Relaxed point defects in Cu2CdSnSeS3 (Cm)

Each is one defect in a periodic cell, named by the atoms that it adds and removes. Nearby atoms may have rearranged, and its site needn't be the most stable one. Unless it was free, the lattice is the bulk crystal's, which may come from another functional.

One interstitial Li atom (Cd6Cu12LiS18Se6Sn6, charge -1), loosely relaxed in r2SCAN:
49
Lattice="3.9577 -7.9866 -5.5176 4.0259 -7.9866 5.5165 -7.9836 -7.9866 0.0011" pbc="T T T"
S -2.001 -13.911 -4.358
S 1.932 -9.831 -4.445
Cd 2.094 -11.928 -2.99
Sn 1.952 -7.976 -2.877
Sn -1.963 -12.007 -2.818
Cd -1.868 -15.956 -2.73
Se 3.702 -15.896 -1.466
Se 0.068 -12.066 -1.295
S -3.895 -11.976 -1.318
S 4.017 -11.937 -1.306
S 0.076 -7.987 -1.309
Se 3.91 -7.964 -1.257
Se 0.077 -3.874 -1.275
Se -0.098 -19.961 -1.167
Se -4.034 -7.937 -1.226
S -0.115 -16.025 -0.938
Cu 3.964 -17.937 -0.097
Cu 3.975 -13.874 -0.071
Cu 0.085 -9.938 -0.116
Cu 0.141 -6.054 -0.119
Cu 0.037 -22.092 0.05
Cu -3.981 -13.85 0
Cu -3.948 -10.083 0.028
Cu 3.958 -10.064 0.02
Cu -3.974 -5.776 -0.009
Cu 0.044 -1.816 0.047
Cu 0.013 -14.066 0.116
Cu 0.004 -17.942 0.18
S -1.87 -5.737 0.855
S -1.884 -10.143 1.046
S 5.957 -14.059 1.109
S 2.032 -18.076 1.176
S -2.08 -17.953 1.206
S -2.044 -14.089 1.193
S 2.02 -13.921 1.164
S -5.954 -10.013 1.177
S 1.973 -10.033 1.236
S 2.022 -5.862 1.151
Sn -2.577 -7.839 2.344
Cd -1.842 -20.028 2.621
Cd -2.079 -12.069 2.648
Li -0.126 -9.902 2.594
Sn -1.991 -16.02 2.68
Cd 2.069 -16.005 2.667
Sn 2.108 -12.034 2.698
Sn 1.978 -3.949 2.694
Cd 2.026 -7.85 2.754
S 0.077 -11.867 4.096
S -3.895 -15.943 4.219

One interstitial Li atom (Cd6Cu12LiS18Se6Sn6, atomic moments summing to 0.7 μB), loosely relaxed in r2SCAN:
49
Lattice="3.9577 -7.9866 -5.5176 4.0259 -7.9866 5.5165 -7.9836 -7.9866 0.0011" pbc="T T T"
S -2.02 -13.89 -4.375
S 1.948 -9.856 -4.409
Sn 1.694 -15.789 -2.939
Cd 2.047 -11.929 -2.931
Sn 1.939 -7.971 -2.863
Cd -1.962 -15.951 -2.829
Sn -2 -11.986 -2.839
Se 3.895 -15.934 -1.351
S -3.902 -11.958 -1.307
Se -0.002 -12.006 -1.264
S 4.014 -11.951 -1.309
S 0.051 -7.972 -1.314
Se 3.904 -7.967 -1.251
Se 0.023 -3.914 -1.254
Se -0.098 -19.963 -1.207
Se -4.015 -7.942 -1.233
S -0.107 -16.005 -1.127
Cu 0.032 -9.891 -0.075
Cu 0.064 -6.06 -0.076
Cu 0.016 -22.08 0.033
Cu 3.991 -18.037 -0.04
Cu -0.013 -14.085 0.041
Cu -3.99 -13.845 -0.007
Cu 4 -13.846 -0.018
Cu -3.947 -10.075 0.017
Cu 3.978 -10.075 0.007
Cu -4 -5.794 -0.026
Cu 0.033 -1.839 0.04
Cu -0.019 -17.9 0.086
S -1.953 -5.833 0.95
S 2.006 -18.067 1.137
S 5.975 -14.041 1.139
S 1.997 -13.945 1.117
S -1.935 -9.978 1.146
S 1.997 -5.862 1.135
S -2.051 -17.921 1.183
S -2.033 -14.097 1.157
S 1.967 -10.055 1.209
S -5.96 -10.029 1.155
Cd -1.867 -19.989 2.645
Cd 2.07 -16.011 2.642
Cd -2.078 -12.068 2.614
Li -0.052 -9.938 2.646
Sn -1.981 -16.003 2.69
Sn 2.099 -12.068 2.66
Cd 2.128 -7.871 2.672
Sn 1.966 -3.956 2.682
S 0.077 -11.911 4.08
S -3.88 -15.951 4.228

One interstitial Li atom (Cd12Cu24LiS36Se12Sn12, charge +1), relaxed in r2SCAN:
97
Lattice="-12.0095 0 -5.5154 0.0683 -7.9866 11.0342 0.0683 7.9866 11.0342" pbc="T T T"
Cd -9.972 0.008 -2.893
S -7.966 0.011 -1.311
Se -4.107 -0.003 -1.214
Cu -7.987 -1.871 -0.008
Cu -7.974 1.886 -0.002
S -6.005 -2.076 1.143
S -9.989 -1.903 1.128
S -9.99 1.894 1.125
S -5.992 2.092 1.153
Cd -9.929 -3.937 2.649
Cd -5.953 0.005 2.627
Cd -9.816 3.888 2.641
Sn -10.008 -0.011 2.68
Sn -2.03 0.004 2.663
S -7.924 -3.983 4.217
S -11.919 0.002 4.205
S -3.939 -0.007 4.189
S -7.879 4.001 4.239
Se -4.03 -3.985 4.259
Se -8.018 -0.002 4.27
Se -0.037 -0.003 4.253
Se -4.001 3.992 4.283
Cu -7.935 -5.853 5.538
Cu -7.951 -2.108 5.528
Cu 0.031 -2.102 5.509
Cu -3.965 -1.878 5.509
Cu -11.935 1.857 5.538
Cu -3.972 1.862 5.502
Cu -7.94 2.102 5.522
Cu 0.033 2.101 5.491
Cu -7.92 5.88 5.538
Cu -11.932 6.108 5.513
S -1.971 -2.067 6.647
S -1.973 2.033 6.624
S -9.943 5.916 6.647
S -5.945 -6.051 6.677
S -9.953 -5.906 6.653
S -9.957 -2.071 6.664
S -5.959 -1.911 6.663
S -5.956 1.907 6.672
S -9.945 2.079 6.658
S -5.925 6.084 6.664
Cd -9.892 0.003 8.147
Cd -5.943 3.993 8.134
Sn -9.976 -3.988 8.186
Cd -5.911 -3.972 8.166
Sn -1.998 -3.957 8.197
Sn -5.986 -0.009 8.204
Cd -1.926 -0.025 8.162
Sn -2.092 3.881 8.196
Sn -9.983 3.998 8.179
S -11.879 -3.988 9.728
S -3.901 -3.981 9.734
S -7.897 0.002 9.735
S -11.889 4.018 9.709
Se -0.012 3.976 9.728
Se -7.993 -3.992 9.787
Se -0.002 -4.003 9.778
Se -3.996 -0.003 9.794
Se -7.994 4.012 9.772
S -3.946 3.983 9.756
Cu 0.065 -6.122 11.018
Cu -3.924 -5.859 11.042
Cu -11.898 -2.096 11.001
Cu -7.929 -1.887 11.042
Cu 0.067 -1.884 11.027
Cu -7.901 1.9 11.011
Cu -11.902 2.142 11.008
Cu -3.931 -2.109 11.05
Cu -3.935 2.097 11.054
Cu -3.933 5.865 11.052
S -9.907 1.988 12.143
S -1.93 -6.067 12.173
S -5.938 -2.068 12.197
S -1.932 -1.911 12.178
S -1.934 1.921 12.182
S -5.936 2.074 12.191
S -1.925 6.077 12.158
S -9.935 -1.897 12.254
Sn -5.914 -3.984 13.72
Cd -1.873 -3.991 13.658
Cd -5.821 0.007 13.675
Sn -1.937 0 13.707
Sn -9.82 0.134 13.703
Sn -5.956 3.999 13.711
Cd -1.894 4.005 13.659
S -11.832 -0.006 15.163
Se -7.891 0.014 15.34
S -3.83 0.007 15.254
Se 0.047 0.013 15.306
Cu -3.895 1.897 16.538
Cu -3.847 -1.875 16.563
S -1.896 2.136 17.661
S -1.864 -2.082 17.779
Li 0.11 -1.98 19.235
Sn -5.93 0.014 19.227
Cd -1.977 0.148 19.182
